Relaxed surfaces of Ga5As3Te3 (Cm)

Miller indices refer to the conventional cell with roughly a = 7.1 Å, b = 12.3 Å, c = 7.1 Å, beta = 109.5°. A slab's termination, or an adsorbate's site, needn't be the most stable one. Unless it was free, the lattice is the bulk crystal's, which may come from another functional.

A (010) slab (6 As, 10 Ga and 6 Te atoms), relaxed in r2SCAN:
22
Lattice="7.0618 0 0 2.3233 6.6986 0 0 0 24.7431" pbc="T T F"
Te 2.502 4.358 6.545
As 4.607 0.678 7.121
Ga 4.377 3.029 7.646
Ga 9.167 6.595 7.798
Ga 3.439 0.082 9.23
As 1.221 1.11 9.286
Te 6.107 4.112 9.286
Ga 0.108 0.113 11.201
Te 2.342 4.133 11.199
As 4.771 0.791 11.274
Ga 4.83 3.256 11.475
Ga 5.991 6.605 13.268
Te 1.18 0.784 13.544
Ga 1.27 3.462 13.542
As 5.932 4.14 13.469
Te 4.945 0.762 15.457
Ga 4.6 3.431 15.513
As 2.383 4.46 15.458
Ga 8.005 3.246 16.945
Ga 5.538 6.379 17.097
As 5.769 4.028 17.622
Te 1.341 1.008 18.198

A (010) slab with CO added as an adsorbate (6 As, 1 C, 10 Ga, 1 O and 6 Te atoms), relaxed in r2SCAN with the first 11 atoms held:
24
Lattice="7.0618 0 0 2.3233 6.6986 0 0 0 24.7431" pbc="T T F"
Te 2.502 4.358 5.295
As 4.607 0.678 5.871
Ga 4.377 3.029 6.396
Ga 9.167 6.595 6.548
Ga 3.439 0.082 7.98
As 1.221 1.11 8.036
Te 6.107 4.112 8.036
Te 2.342 4.133 9.949
Ga 0.108 0.113 9.951
As 4.771 0.791 10.024
Ga 4.83 3.256 10.225
Ga 5.981 6.608 12.013
As 5.936 4.142 12.218
Te 1.177 0.78 12.293
Ga 1.275 3.46 12.294
Te 4.956 0.755 14.174
As 2.386 4.44 14.225
Ga 4.61 3.424 14.253
Ga 8.018 3.192 15.688
Ga 5.703 6.382 15.975
As 5.784 3.969 16.363
Te 1.301 0.94 16.901
C 4.564 0.301 17.77
O 4.893 0.512 18.826
